Relaxed point defects in NiIrSc2 (Fm-3m)

Each is one defect in a periodic cell, named by the atoms that it adds and removes. Nearby atoms may have rearranged, and its site needn't be the most stable one. Unless it was free, the lattice is the bulk crystal's, which may come from another functional.

One Ni vacancy (Ir16Ni15Sc32), relaxed in r2SCAN:
63
Lattice="-6.3711 6.3711 -6.3711 6.3711 6.3711 -6.3711 6.3711 -6.3711 -6.3711" pbc="T T T"
Sc 4.775 4.775 -14.334
Ni 3.18 3.18 -12.742
Ir 6.371 3.186 -12.742
Ir 3.186 6.371 -12.742
Sc 1.571 1.571 -11.172
Sc 4.775 4.775 -11.15
Sc 4.779 1.596 -11.146
Sc 7.963 1.596 -11.146
Sc 1.596 4.779 -11.146
Sc 1.596 7.963 -11.146
Ni 3.18 0 -9.562
Ir 6.371 0 -9.557
Ni 9.562 0 -9.562
Ni 0 3.18 -9.562
Ir 3.186 3.186 -9.557
Ni 6.371 3.191 -9.551
Ir 0 6.371 -9.557
Ni 3.191 6.371 -9.551
Ni 0 9.562 -9.562
Ir 0 0 -9.523
Sc 1.596 -1.596 -7.963
Sc 4.775 -1.592 -7.967
Sc 7.967 -1.592 -7.967
Sc -1.596 1.596 -7.963
Sc 1.596 1.596 -7.963
Sc 4.775 1.592 -7.967
Sc 7.967 1.592 -7.967
Sc -1.592 4.775 -7.967
Sc 1.592 4.775 -7.967
Sc -1.592 7.967 -7.967
Sc 1.592 7.967 -7.967
Sc 4.8 4.8 -7.942
Ni 3.191 -3.191 -6.371
Ir 6.371 -3.152 -6.371
Ni 0 0 -6.371
Ir 3.186 0 -6.371
Ni 6.371 0 -6.371
Ni -3.191 3.191 -6.371
Ir 0 3.186 -6.371
Ni 3.191 3.191 -6.371
Ir 6.371 3.152 -6.371
Ir -3.152 6.371 -6.371
Ni 0 6.371 -6.371
Ir 3.152 6.371 -6.371
Sc 4.8 -4.8 -4.8
Sc 1.596 -1.596 -4.779
Sc 4.775 -1.592 -4.775
Sc -1.596 1.596 -4.779
Sc 1.596 1.596 -4.779
Sc 4.775 1.592 -4.775
Sc -4.8 4.8 -4.8
Sc -1.592 4.775 -4.775
Sc 1.592 4.775 -4.775
Sc 4.8 4.8 -4.8
Ir 3.186 -3.186 -3.186
Ir 0 0 -3.219
Ni 3.18 0 -3.18
Ir -3.186 3.186 -3.186
Ni 0 3.18 -3.18
Ir 3.186 3.186 -3.186
Sc 1.571 -1.571 -1.571
Sc -1.571 1.571 -1.571
Sc 1.571 1.571 -1.571
